Relaxed structures: amorphous Zr57Ti34La9 oxide

A learned potential made each cell by melting and quenching, and DFT then relaxed it at 0 K.

A cell of the glass, with its volume free (La4O66Ti11Zr19), relaxed in r2SCAN+rVV10:
100
Lattice="10.8028 0 0 0 10.8028 0 0 0 10.8028" pbc="T T T"
O 0.545 1.457 0.159
O 7.77 2.487 0.283
O 6.751 4.824 0.344
O 1.026 6.883 0.251
Zr 6.572 6.948 0.445
O 7.559 8.668 0.41
Zr 10.448 10.379 0.454
O 4.799 8.261 0.863
Ti 7.01 0.851 1.205
O 2.243 3.661 1.267
O 8.745 0.127 1.478
Zr 2.131 1.294 1.705
La 4.817 4.048 1.747
La 8.84 4.253 1.711
O 10.099 8.707 1.705
O 3.56 10.558 1.944
O 8.051 6.74 2.097
O 5.555 6.326 2.185
Zr 0.675 7.371 2.217
O 0.689 0.054 2.327
O 6.381 10.196 2.299
O 6.013 1.924 2.367
O 0.35 5.296 2.361
Zr 8.12 8.951 2.417
O 2.563 7.741 2.589
Ti 1.528 4.032 2.93
Zr 4.465 8.053 2.944
O 3.438 2.209 3.06
O 8.761 2.205 3.207
O 0.729 2.477 3.158
O 6.945 4.198 3.241
Zr 4.798 0.501 3.581
Zr 10.188 0.738 3.755
O 2.907 4.572 4.044
Zr 6.94 6.163 3.965
Ti 7.174 2.444 4.078
O 7.055 8.231 4.107
O 8.911 10.049 4.141
O 0.301 7.588 4.249
O 4.59 9.489 4.328
O 8.986 5.871 4.443
O 4.82 6.586 4.421
O 6.635 0.674 4.615
O 5.344 2.774 4.807
O 0.93 10.426 4.864
Ti 3.484 2.871 5.015
O 3.358 1.03 5.295
Ti 1.084 8.732 5.512
O 10.402 1.582 5.622
Zr 7.258 9.797 5.638
Zr 3.437 6.008 5.728
Ti 10.153 6.39 5.675
O 2.725 7.905 5.728
O 7.82 2.821 5.813
O 1.026 5.511 5.868
O 6.734 5.431 5.962
O 1.902 2.972 6.179
O 4.145 4.118 6.32
Zr 1.546 0.886 6.425
O 10.617 8.068 6.638
Zr 6.07 3.644 6.718
O 5.618 9.947 6.854
O 8.255 0.207 7.104
O 9.11 5.923 7.148
O 4.797 7.08 7.073
O 7.632 8.296 7.057
Zr 9.181 1.995 7.169
O 1.934 9.739 7.178
Zr 3.959 8.957 7.278
Ti 1.305 4.366 7.351
O 10.437 3.707 7.511
Zr 7.094 6.503 7.702
O 2.849 5.589 7.78
O 0.266 1.179 8.142
O 2.905 1.312 8.076
O 6.044 2.185 8.15
O 8.2 3.499 8.535
O 5.79 4.875 8.454
O 0.514 5.725 8.737
Ti 9.517 4.956 8.861
Ti 4.159 6.251 8.931
La 0.672 8.147 8.889
La 7.373 9.653 9.038
O 3.184 7.943 9.091
O 4.433 10.064 9.094
Zr 4.616 1.311 9.225
O 1.787 3.477 9.156
O 5.917 7.351 9.321
Ti 1.538 1.708 9.372
O 8.295 6.2 9.481
O 9.722 9.628 9.577
Ti 6.744 3.464 9.873
O 6.176 0.404 10.47
O 5.069 2.895 10.481
O 3.563 5.501 10.46
O 3.021 1.043 10.609
O 10.196 4.379 10.568
Zr 1.397 5.004 10.585
O 1.495 9.562 10.706
Zr 3.509 9.506 10.799

A cell of the glass, with its volume free (La2O67Ti12Zr20), relaxed in r2SCAN+rVV10:
101
Lattice="10.6638 0 0 0 10.6638 0 0 0 10.6638" pbc="T T T"
O 4.188 10.61 0.284
O 5.152 2.4 0.378
O 6.639 6.962 0.396
O 10.081 1.479 0.527
O 2.631 6.191 0.561
Zr 0.07 10.098 0.611
O 4.342 7.996 0.707
O 6.978 9.438 0.925
O 7.625 1.564 0.963
O 5.115 4.839 0.959
O 9.467 8.599 1.238
O 1.926 9.061 1.154
Zr 5.882 0.537 1.291
La 3.095 3.604 1.264
Zr 6.715 3.516 1.445
Ti 5.861 8.129 1.726
O 0.924 0.468 2.163
Ti 2.159 7.288 2.268
Ti 10.08 1.922 2.367
O 8.886 3.439 2.473
O 3.469 1.56 2.571
O 5.991 2.112 2.726
O 5.289 9.753 2.695
O 1.884 5.655 2.84
O 8.968 6.265 2.796
Zr 2.691 10.394 2.828
Ti 9.436 7.944 2.997
O 6.788 4.766 3.144
O 0.612 8.17 3.174
O 9.279 0.686 3.348
O 5.795 7.237 3.323
O 3.243 8.323 3.34
O 0.652 2.62 3.578
O 4.109 4.152 3.718
Ti 8.604 4.706 3.731
O 8.162 8.931 4.014
Zr 4.635 2.139 4.24
O 4.216 0.086 4.627
Zr 4.978 8.757 4.619
Zr 5.585 5.351 4.678
O 1.654 10.24 4.694
La 1.878 4.53 4.882
O 10.113 4.759 4.855
Zr 8.216 0.171 4.989
O 6.619 1.349 4.972
O 9.829 7.551 5.133
Ti 0.745 8.518 5.225
Zr 0.578 1.377 5.271
O 2.714 2.041 5.268
O 1.79 7.037 5.274
O 7.786 4.003 5.454
O 4.605 6.925 5.499
O 7.246 6.499 5.608
O 9.289 1.986 5.673
O 10.061 10.175 5.808
O 5.307 3.562 5.911
Ti 8.151 7.932 5.866
O 6.705 9.304 5.962
O 3.658 9.009 6.307
Ti 9.551 3.853 6.365
Zr 3.263 0.337 6.514
O 3.447 5.134 6.628
Zr 6.889 2.459 6.653
O 0.642 3.224 6.665
Zr 2.997 7.156 6.891
O 5.271 0.851 7.13
O 1.332 0.696 7.166
O 0.885 8.466 7.191
O 7.986 0.477 7.321
O 9.35 5.431 7.44
O 9.022 8.359 7.625
O 1.304 5.973 7.738
O 3.313 2.535 7.83
Ti 4.404 4.14 7.814
Ti 6.461 10.22 7.818
O 8.374 3.174 7.945
Zr 10.341 10.182 7.938
Ti 10.346 6.941 8.108
O 5.824 3.022 8.404
O 5.815 5.608 8.528
O 3.574 10.424 8.525
O 10.227 1.5 8.683
Zr 1.323 2.514 8.689
Zr 7.745 4.987 8.839
O 6.455 8.686 8.776
O 3.346 7.433 8.949
Zr 4.466 1.494 9.33
O 3.494 4.723 9.35
O 6.501 0.629 9.471
O 8.737 6.584 9.494
O 1.081 9.907 9.533
Ti 1.725 5.772 9.618
O 9.102 10.118 9.731
Zr 8.425 1.67 9.764
O 0.886 4.172 9.816
O 0.467 7.134 9.75
Zr 3.037 9.2 10.035
Zr 7.949 8.353 10.106
O 2.544 1.99 10.187
Zr 4.755 6.255 10.267
O 7.905 3.758 10.398

A cell of the glass, with its volume free (La4O66Ti11Zr19), relaxed in r2SCAN+rVV10:
100
Lattice="10.7819 0 0 0 10.7819 0 0 0 10.7819" pbc="T T T"
Zr 4.284 3.09 0.127
O 5.25 5.033 0.059
O 2.428 1.847 0.278
O 2.24 9.9 0.449
O 2.592 5.29 0.49
O 10.731 8.555 0.685
O 0.231 3.907 0.802
O 7.873 5.845 0.752
Ti 4.212 6.443 0.77
O 8.079 3.247 0.935
O 8.235 8.689 0.929
O 8.157 0.45 1.091
O 10.652 0.692 1.265
O 6.014 9.719 1.352
Ti 1.698 0.637 1.492
O 5.194 1.835 1.498
Zr 4.049 9.372 1.554
Ti 9.646 9.882 1.73
O 0.357 6.194 2.028
O 2.869 7.672 2.02
O 3.665 3.638 2.091
O 5.292 7.002 2.076
Zr 7.101 1.91 2.272
Zr 1.697 4.287 2.259
Ti 1.047 7.807 2.274
O 3.242 0.162 2.513
La 9.079 4.894 2.564
Zr 6.878 8.375 2.763
O 0.59 9.706 2.768
O 1.748 2.175 2.882
Zr 3.958 1.971 3.3
O 6.861 3.753 3.265
O 8.929 9.352 3.306
O 7.656 6.657 3.379
O 4.911 9.124 3.469
O 8.615 1.795 3.592
O 2.394 5.445 3.785
O 5.83 1.024 3.895
O 0.237 3.935 3.852
O 1.076 7.707 4.168
La 3.782 7.229 4.443
O 9.786 6.109 4.659
O 6.916 8.729 4.806
Zr 10.719 9.36 4.77
Zr 0.949 2.234 4.89
O 4.406 3.3 4.856
O 10.479 0.595 4.95
O 2.743 1.193 4.998
Zr 6.244 4.065 5.107
Zr 0.842 5.532 5.215
Ti 8.757 1.492 5.341
Zr 8.146 7.046 5.341
Zr 5.681 10.284 5.297
O 5.691 6.068 5.43
O 1.869 3.744 5.927
O 3.95 9.353 5.853
O 7.459 2.7 6.071
O 9.381 8.581 6.068
O 7.874 0.133 6.191
O 9.997 2.671 6.199
O 7.81 5.15 6.322
O 2.253 6.667 6.273
O 1.272 9.672 6.254
O 4.657 1.101 6.638
Ti 2.741 10.576 6.562
Zr 3.539 2.884 6.756
O 10.509 5.139 7.12
O 5.318 4.031 7.238
Ti 9.139 4.045 7.162
O 7.365 7.531 7.215
O 1.978 1.479 7.287
O 6.073 9.836 7.394
Zr 6.081 5.95 7.529
Zr 8.162 9.367 7.656
Ti 2.72 6.608 7.99
O 4.526 7.166 8.002
La 6.408 1.677 8.109
O 2.927 9.864 8.413
O 2.58 4.942 8.475
O 8.444 3.459 8.806
Zr 4.785 9.173 8.792
O 3.673 2.484 8.946
O 9.702 8.738 8.983
Ti 1.862 1.723 9.123
O 7.295 5.801 9.145
O 8.069 0.25 9.163
O 0.708 3.088 9.155
O 1.602 7.312 9.243
O 0.575 0.389 9.386
O 7.003 8.607 9.489
Zr 0.855 9.174 9.702
O 10.064 6.004 9.852
O 5.446 10.719 9.909
Zr 0.945 5.022 9.955
O 6.134 2.895 10.064
Zr 8.581 7.234 10.181
La 9.611 1.985 10.346
Ti 7.148 4.459 10.453
O 4.305 7.986 10.566
Ti 7.104 10.12 10.621

A cell of the glass, with its volume free (La2O65Ti12Zr19), relaxed in r2SCAN+rVV10:
98
Lattice="10.6878 0 0 0 10.6878 0 0 0 10.6878" pbc="T T T"
Ti 9.404 0.383 0.221
O 9.328 2.249 0.167
O 2.106 9.661 0.527
O 6.864 2.452 0.798
O 4.644 3.995 0.929
O 5.688 6.635 0.859
O 2.897 5.787 1.023
Zr 0.863 5.62 1.128
O 6.123 9.388 1.106
O 9.958 9.459 1.147
Ti 6.448 0.482 1.171
O 4.468 1.084 1.304
O 1.028 7.658 1.517
O 3.946 8.564 1.806
O 8.213 0.478 1.94
O 9.811 4.996 2.024
O 7.862 7.569 2.28
Ti 2.279 8.989 2.36
Zr 5.798 7.852 2.53
La 8.817 2.807 2.558
Zr 3.691 4.832 2.633
O 1.616 4.474 2.797
O 2.657 0.1 3.068
Zr 9.363 9.811 3.105
O 5.961 0.591 3.194
Ti 4.177 1.174 3.195
O 10.218 0.976 3.373
O 4.121 2.983 3.391
O 7.615 4.628 3.443
Zr 8.963 6.24 3.391
O 5.097 6.146 3.554
O 0.739 9.439 3.698
O 2.474 7.67 3.752
O 9.648 8.029 4.144
O 5.167 8.72 4.364
O 1.951 2.454 4.536
O 0.221 6.017 4.459
Zr 1.145 0.632 4.573
O 7.955 9.792 4.59
Ti 0.964 4.3 4.685
O 3.186 5.021 4.752
Ti 0.823 7.783 4.833
O 9.989 3.494 4.856
O 4.206 0.919 5.138
Zr 6.694 5.032 5.178
O 8.014 6.567 5.228
Zr 3.968 7.23 5.206
Zr 6.172 10.655 5.215
Ti 3.456 3.299 5.399
O 5.327 3.563 5.551
O 7.387 1.568 5.788
O 10.371 0.952 6.124
O 2.058 7.149 6.092
Zr 8.554 8.395 6.15
O 5.545 6.31 6.215
O 1.95 10.244 6.183
O 10.589 8.615 6.344
O 1.714 3.996 6.368
Zr 9.169 2.543 6.558
O 7.602 4.02 6.679
O 6.592 9.183 6.672
O 3.728 2.682 7.223
O 4.1 7.992 7.167
Zr 3.328 0.578 7.292
O 5.511 0.701 7.297
Zr 6.023 2.712 7.272
Ti 5.935 7.458 7.696
O 8.878 10.001 7.664
Zr 0.256 10.259 7.657
O 7.88 7.373 7.847
O 1.544 1.381 7.985
O 10.25 3.452 8.043
O 0.529 5.971 7.956
Zr 2.353 7.079 8.111
O 7.811 1.916 8.375
Zr 1.819 3.391 8.374
Zr 6.982 10.427 8.431
O 3.068 5.209 8.656
O 1.068 8.519 8.82
O 3.422 10.187 8.877
O 5.89 6.161 8.959
Ti 10.184 5.174 9.107
O 5.828 3.347 9.238
O 5.972 8.783 9.209
O 10.663 10.523 9.713
O 3.171 2.599 9.805
O 8.323 4.737 9.821
O 3.55 7.533 9.815
Ti 7.765 3.019 9.944
O 5.641 0.628 10.006
O 0.828 4.389 10.138
Zr 4.406 5.598 10.23
O 7.94 10.399 10.241
O 10.195 6.704 10.367
La 7.682 7.163 10.36
Zr 4.274 9.346 10.439
Ti 4.716 2.404 10.589
Ti 0.634 8.773 10.628

A cell of the glass, with its volume free (La4O66Ti11Zr19), relaxed in r2SCAN+rVV10:
100
Lattice="10.7629 0 0 0 10.7629 0 0 0 10.7629" pbc="T T T"
O 2.054 0.048 0.02
O 4.424 8.944 0.041
Ti 10.723 0.782 0.434
Zr 5.724 7.295 0.352
O 9.56 2.166 0.474
O 9.222 10.233 0.616
O 3.846 6.11 0.725
Zr 1.996 6.955 0.714
Ti 7.64 4.832 1.013
O 7.729 6.842 0.977
O 6.565 3.232 1.099
Zr 4.75 4.265 1.127
La 7.493 1.022 1.191
Zr 9.124 8.303 1.187
Ti 3.433 10.183 1.204
O 3.096 2.967 1.397
O 0.111 7.431 1.571
O 2.66 8.579 1.846
O 6.014 5.526 2.091
O 5.378 10.748 2.12
O 0.226 0.462 2.248
O 5.82 8.026 2.312
O 1.825 5.844 2.554
O 2.846 0.345 2.697
O 8.464 4.877 2.761
Zr 2.117 3.844 3.005
O 0.113 3.894 2.963
O 7.844 10.025 2.963
Zr 10.465 6.1 3.25
O 8.921 7.459 3.189
O 4.285 3.966 3.311
Ti 6.008 9.468 3.383
O 7.805 1.989 3.511
Zr 7.041 6.589 3.476
La 4.573 1.556 3.813
Zr 1.197 0.462 3.944
Zr 9.232 3.323 4.11
La 2.913 7.658 4.094
O 2.131 2.279 4.319
O 4.364 9.493 4.253
O 5.001 6.312 4.476
Zr 8.272 0.254 4.677
O 10.092 1.415 4.722
O 0.633 7.113 4.721
O 6.68 8.266 4.831
O 1.338 9.479 4.9
O 6.254 0.197 5.013
O 2.458 4.983 5.005
O 9.872 5.167 5.029
Ti 4.282 4.7 5.127
O 7.343 5.765 5.337
O 9.376 9.477 5.474
O 3.363 0.525 5.777
O 4.395 2.969 5.795
Ti 0.011 8.48 5.849
O 8.71 3.236 6.098
O 0.682 3.207 6.253
Zr 4.805 9.981 6.254
Zr 6.037 7.076 6.437
O 4.049 7.98 6.389
Zr 2.554 2.191 6.611
Ti 1.384 4.899 6.713
Ti 10.102 1.931 6.834
Zr 8.725 5.257 6.775
O 4.844 5.382 6.803
O 8.408 0.746 6.897
O 0.868 0.804 6.944
O 9.636 7.198 7.068
O 1.894 6.64 7.356
O 6.273 9.003 7.535
O 5.454 0.766 7.645
O 2.616 4.075 7.613
O 0.563 8.933 7.623
Ti 7.034 1.566 7.924
O 7.141 6.036 7.874
O 10.585 5.008 7.995
Ti 3.28 7.694 8.148
O 6.773 3.323 8.189
O 3.609 9.609 8.231
O 9.772 2.572 8.447
O 2.752 1.475 8.544
La 8.673 9.423 8.523
Zr 5.45 4.721 8.617
Zr 0.239 6.968 8.743
Zr 1.576 10.448 8.652
O 4.643 6.881 8.93
O 10.573 0.07 9.4
Zr 5.42 10.075 9.396
O 7.218 0.591 9.458
O 1.957 7.994 9.609
O 4.219 3.525 9.891
Zr 10.53 3.748 9.917
O 9.684 7.885 9.936
O 6.87 8.826 10.196
Ti 3.088 2.061 10.305
O 0.89 5.589 10.282
O 6.148 5.325 10.416
O 1.189 2.422 10.507
O 4.458 0.79 10.609
O 8.93 4.709 10.56

A cell of the glass, with its volume free (La2O67Ti12Zr20), relaxed in r2SCAN+rVV10:
101
Lattice="10.7659 0 0 0 10.7659 0 0 0 10.7659" pbc="T T T"
O 5.096 2.838 0.222
O 2.861 4.877 0.245
O 10.753 5.337 0.155
O 6.77 4.793 0.478
O 9.171 9.928 0.508
O 6.56 8.202 0.596
O 4.812 6.4 0.882
Ti 0.344 10.2 0.861
O 10.037 3.247 1.121
Zr 8.775 4.881 1.081
O 0.317 8.33 1.128
Zr 1.178 4.239 1.349
Zr 8.495 8.215 1.383
O 4.851 10.725 1.372
O 2.654 2.703 1.585
O 3.266 8.194 1.765
O 2.013 10.557 1.834
O 9.557 6.44 2.139
La 4.776 4.282 2.184
Zr 5.407 7.807 2.322
O 1.56 5.944 2.415
O 10.596 0.524 2.469
O 7.367 10.318 2.61
Ti 0.432 7.404 2.724
O 7.285 7.351 2.872
Zr 1.668 1.509 3.01
O 7.942 4.654 3.014
Ti 2.982 9.495 3.091
Zr 5.638 0.442 3.238
O 5.952 2.492 3.31
O 0.802 3.5 3.292
O 9.522 8.632 3.253
O 4.934 6.253 3.557
O 4.805 9.257 3.567
Zr 9.039 10.68 3.64
O 3.462 0.69 3.743
O 1.408 8.603 3.75
O 3.225 4.365 4.06
Zr 8.683 6.396 4.101
O 8.84 1.957 4.241
Ti 1.449 4.909 4.386
O 10.731 6.326 4.396
Zr 7.384 3.307 4.54
O 1.283 1.198 4.981
O 6.5 0.155 5.105
Ti 4.219 5.709 5.175
O 2.472 6.508 5.152
O 2.947 9.483 5.28
O 5.799 4.627 5.569
O 8.308 4.972 5.575
O 7.862 7.658 5.571
O 9.537 10.388 5.568
Ti 1.785 8.102 5.668
O 1.037 4.056 5.932
Zr 2.91 0.581 6.071
O 4.473 1.804 6.168
La 10.235 2.091 6.151
O 5.096 6.997 6.314
O 7.047 2.443 6.376
O 0.216 8.298 6.618
O 3.448 4.633 6.663
Ti 6.27 0.648 6.801
Zr 7.039 6.163 6.841
Zr 8.967 8.898 6.806
Zr 5.118 3.429 7.157
O 4.78 10.27 7.331
O 2.58 8.091 7.418
O 1.853 2.073 7.477
Ti 1.98 3.885 7.632
O 7.7 10.402 7.574
O 8.87 6.73 7.716
O 1.66 10.504 7.653
Zr 4.596 8.307 7.861
O 9.693 1.565 8.29
O 0.282 4.425 8.342
O 6.38 4.796 8.385
O 6.529 7.64 8.367
Ti 1.006 8.825 8.428
O 5.899 1.993 8.491
O 3.647 3.58 8.733
O 9.883 9.264 8.672
Ti 1.634 0.825 9.218
Zr 10.095 6.106 9.152
O 4.275 6.6 9.21
O 1.146 7.184 9.37
Zr 8.551 0.093 9.506
O 8.727 4.335 9.631
Zr 10.142 2.883 9.802
Zr 6.799 3.2 9.805
O 3.352 1.03 9.851
O 1.465 2.788 9.938
O 4.135 8.967 9.887
O 1.488 9.789 10.003
O 6.598 10.568 9.955
Zr 6.275 6.573 10.127
O 0.058 0.863 10.398
O 8.227 1.934 10.381
Ti 3.365 2.95 10.401
Ti 4.869 10.582 10.379
O 8.511 6.747 10.573
Zr 3.044 7.016 10.701
